Relaxed crystal structures

Sr8O7(O2) (P4/mmm), relaxed in r2SCAN:
{"group": "P4/mmm", "cell": {"a": 3.623, "c": 21.735}, "sites": [["Sr", "1c", 0.5, 0.5, 0], ["Sr", "2g", 0, 0, 0.1443], ["Sr", "2h", 0.5, 0.5, 0.2615], ["Sr", "2g", 0, 0, 0.3808], ["Sr", "1d", 0.5, 0.5, 0.5], ["O", "2g", 0, 0, 0.0337], ["O", "2h", 0.5, 0.5, 0.1427], ["O", "2g", 0, 0, 0.2618], ["O", "2h", 0.5, 0.5, 0.3808], ["O", "1b", 0, 0, 0.5]]}

Sr6O5(O2) (P4/nmm), relaxed in r2SCAN:
{"group": "P4/nmm", "origin": 2, "cell": {"a": 3.623, "c": 32.711}, "sites": [["Sr", "2c", 0.25, 0.25, 0.9484], ["Sr", "2c", 0.25, 0.25, 0.1449], ["Sr", "2c", 0.25, 0.25, 0.7772], ["Sr", "2c", 0.25, 0.25, 0.3021], ["Sr", "2c", 0.25, 0.25, 0.6187], ["Sr", "2c", 0.25, 0.25, 0.4604], ["O", "2c", 0.25, 0.25, 0.0267], ["O", "2c", 0.25, 0.25, 0.0718], ["O", "2c", 0.25, 0.25, 0.8563], ["O", "2c", 0.25, 0.25, 0.223], ["O", "2c", 0.25, 0.25, 0.6979], ["O", "2c", 0.25, 0.25, 0.3813], ["O", "2c", 0.25, 0.25, 0.5396]]}

Sr8O7(O2) (Pmma), relaxed in r2SCAN:
{"group": "Pmma", "cell": {"a": 5.126, "b": 5.116, "c": 21.757}, "sites": [["Sr", "2e", 0.25, 0, 0.923], ["Sr", "2e", 0.25, 0, 0.208], ["Sr", "2e", 0.25, 0, 0.4409], ["Sr", "2e", 0.25, 0, 0.6787], ["Sr", "2f", 0.25, 0.5, 0.0731], ["Sr", "2f", 0.25, 0.5, 0.3212], ["Sr", "2f", 0.25, 0.5, 0.5599], ["Sr", "2f", 0.25, 0.5, 0.802], ["O", "2e", 0.25, 0, 0.0346], ["O", "2e", 0.25, 0, 0.1015], ["O", "2e", 0.25, 0, 0.3231], ["O", "2e", 0.25, 0, 0.5598], ["O", "2e", 0.25, 0, 0.7984], ["O", "2f", 0.25, 0.5, 0.2006], ["O", "2f", 0.25, 0.5, 0.4404], ["O", "2f", 0.25, 0.5, 0.6793], ["O", "2f", 0.25, 0.5, 0.9216]]}

Sr19O18(O2)2 (P4/mmm), relaxed in r2SCAN:
{"group": "P4/mmm", "cell": {"a": 5.153, "c": 25.906}, "sites": [["Sr", "1a", 0, 0, 0], ["Sr", "4i", 0, 0.5, 0.0998], ["Sr", "2g", 0, 0, 0.2001], ["Sr", "2h", 0.5, 0.5, 0.2026], ["Sr", "4i", 0, 0.5, 0.3005], ["Sr", "2g", 0, 0, 0.4002], ["Sr", "2h", 0.5, 0.5, 0.4005], ["Sr", "2e", 0, 0.5, 0.5], ["O", "4n", 0.1343, 0.5, 0], ["O", "2g", 0, 0, 0.0965], ["O", "2h", 0.5, 0.5, 0.1107], ["O", "4i", 0, 0.5, 0.2006], ["O", "2g", 0, 0, 0.2998], ["O", "2h", 0.5, 0.5, 0.302], ["O", "4i", 0, 0.5, 0.4003], ["O", "1b", 0, 0, 0.5], ["O", "1d", 0.5, 0.5, 0.5]]}

Sr19O18(O2)2 (P4/mmm), relaxed in r2SCAN:
{"group": "P4/mmm", "cell": {"a": 5.126, "c": 27.059}, "sites": [["Sr", "1a", 0, 0, 0], ["Sr", "2e", 0, 0.5, 0.5], ["Sr", "2g", 0, 0, 0.212], ["Sr", "2g", 0, 0, 0.4042], ["Sr", "2h", 0.5, 0.5, 0.214], ["Sr", "2h", 0.5, 0.5, 0.4044], ["Sr", "4i", 0, 0.5, 0.1175], ["Sr", "4i", 0, 0.5, 0.3086], ["O", "1b", 0, 0, 0.5], ["O", "1d", 0.5, 0.5, 0.5], ["O", "2g", 0, 0, 0.1142], ["O", "2g", 0, 0, 0.308], ["O", "2h", 0.5, 0.5, 0.124], ["O", "2h", 0.5, 0.5, 0.3096], ["O", "4i", 0, 0.5, 0.0247], ["O", "4i", 0, 0.5, 0.2126], ["O", "4i", 0, 0.5, 0.4043]]}

Sr23O22(O2)2 (P4/mmm), relaxed in r2SCAN:
{"group": "P4/mmm", "cell": {"a": 5.154, "c": 31.066}, "sites": [["Sr", "1a", 0, 0, 0], ["Sr", "4i", 0, 0.5, 0.0832], ["Sr", "2g", 0, 0, 0.1668], ["Sr", "2h", 0.5, 0.5, 0.1689], ["Sr", "4i", 0, 0.5, 0.2506], ["Sr", "2g", 0, 0, 0.3337], ["Sr", "2h", 0.5, 0.5, 0.334], ["Sr", "4i", 0, 0.5, 0.4169], ["Sr", "1b", 0, 0, 0.5], ["Sr", "1d", 0.5, 0.5, 0.5], ["O", "4n", 0.1343, 0.5, 0], ["O", "2g", 0, 0, 0.0805], ["O", "2h", 0.5, 0.5, 0.0923], ["O", "4i", 0, 0.5, 0.1673], ["O", "2g", 0, 0, 0.25], ["O", "2h", 0.5, 0.5, 0.2519], ["O", "4i", 0, 0.5, 0.3338], ["O", "2g", 0, 0, 0.4168], ["O", "2h", 0.5, 0.5, 0.4171], ["O", "2e", 0, 0.5, 0.5]]}

Sr23O22(O2)2 (P4/mmm), relaxed in r2SCAN:
{"group": "P4/mmm", "cell": {"a": 5.132, "c": 32.217}, "sites": [["Sr", "1a", 0, 0, 0], ["Sr", "4i", 0, 0.5, 0.0986], ["Sr", "2g", 0, 0, 0.1779], ["Sr", "2h", 0.5, 0.5, 0.1796], ["Sr", "4i", 0, 0.5, 0.259], ["Sr", "2g", 0, 0, 0.3393], ["Sr", "2h", 0.5, 0.5, 0.3395], ["Sr", "4i", 0, 0.5, 0.4197], ["Sr", "1b", 0, 0, 0.5], ["Sr", "1d", 0.5, 0.5, 0.5], ["O", "4i", 0, 0.5, 0.0207], ["O", "2g", 0, 0, 0.0959], ["O", "2h", 0.5, 0.5, 0.1041], ["O", "4i", 0, 0.5, 0.1785], ["O", "2g", 0, 0, 0.2585], ["O", "2h", 0.5, 0.5, 0.2599], ["O", "4i", 0, 0.5, 0.3393], ["O", "2g", 0, 0, 0.4196], ["O", "2h", 0.5, 0.5, 0.4198], ["O", "2e", 0, 0.5, 0.5]]}

Sr23O22(O2)2 (P4mm), relaxed in r2SCAN:
{"group": "P4mm", "cell": {"a": 5.131, "c": 32.233}, "sites": [["Sr", "1a", 0, 0, 0.0155], ["Sr", "2c", 0.5, 0, 0.1098], ["Sr", "1a", 0, 0, 0.1893], ["Sr", "1b", 0.5, 0.5, 0.1908], ["Sr", "2c", 0.5, 0, 0.2702], ["Sr", "1a", 0, 0, 0.3504], ["Sr", "1b", 0.5, 0.5, 0.3507], ["Sr", "2c", 0.5, 0, 0.4308], ["Sr", "1a", 0, 0, 0.5111], ["Sr", "1b", 0.5, 0.5, 0.5111], ["Sr", "2c", 0.5, 0, 0.5914], ["Sr", "1a", 0, 0, 0.6718], ["Sr", "1b", 0.5, 0.5, 0.6716], ["Sr", "2c", 0.5, 0, 0.752], ["Sr", "1a", 0, 0, 0.833], ["Sr", "1b", 0.5, 0.5, 0.8314], ["Sr", "2c", 0.5, 0, 0.9125], ["O", "2c", 0.5, 0, 0.0323], ["O", "2c", 0.5, 0, 0.9909], ["O", "1a", 0, 0, 0.1044], ["O", "1b", 0.5, 0.5, 0.1155], ["O", "2c", 0.5, 0, 0.1894], ["O", "1a", 0, 0, 0.2691], ["O", "1b", 0.5, 0.5, 0.271], ["O", "2c", 0.5, 0, 0.3502], ["O", "1a", 0, 0, 0.4303], ["O", "1b", 0.5, 0.5, 0.4306], ["O", "2c", 0.5, 0, 0.5108], ["O", "1a", 0, 0, 0.591], ["O", "1b", 0.5, 0.5, 0.591], ["O", "2c", 0.5, 0, 0.6713], ["O", "1a", 0, 0, 0.7518], ["O", "1b", 0.5, 0.5, 0.751], ["O", "2c", 0.5, 0, 0.8322], ["O", "1a", 0, 0, 0.9127], ["O", "1b", 0.5, 0.5, 0.9071]]}

Sr23O22(O2)2 (Pmmm), relaxed in r2SCAN:
{"group": "Pmmm", "cell": {"a": 3.655, "b": 7.261, "c": 32.181}, "sites": [["Sr", "1a", 0, 0, 0], ["Sr", "4v", 0.5, 0.2556, 0.0978], ["Sr", "2q", 0, 0, 0.1779], ["Sr", "2r", 0, 0.5, 0.1799], ["Sr", "4v", 0.5, 0.2489, 0.2591], ["Sr", "2q", 0, 0, 0.3395], ["Sr", "2r", 0, 0.5, 0.3395], ["Sr", "4v", 0.5, 0.25, 0.4197], ["Sr", "1c", 0, 0, 0.5], ["Sr", "1g", 0, 0.5, 0.5], ["O", "4v", 0.5, 0.2163, 0.0211], ["O", "2q", 0, 0, 0.0985], ["O", "2r", 0, 0.5, 0.1046], ["O", "4v", 0.5, 0.2481, 0.1788], ["O", "2q", 0, 0, 0.2592], ["O", "2r", 0, 0.5, 0.26], ["O", "4v", 0.5, 0.2496, 0.3395], ["O", "2q", 0, 0, 0.4198], ["O", "2r", 0, 0.5, 0.4198], ["O", "2p", 0.5, 0.25, 0.5]]}
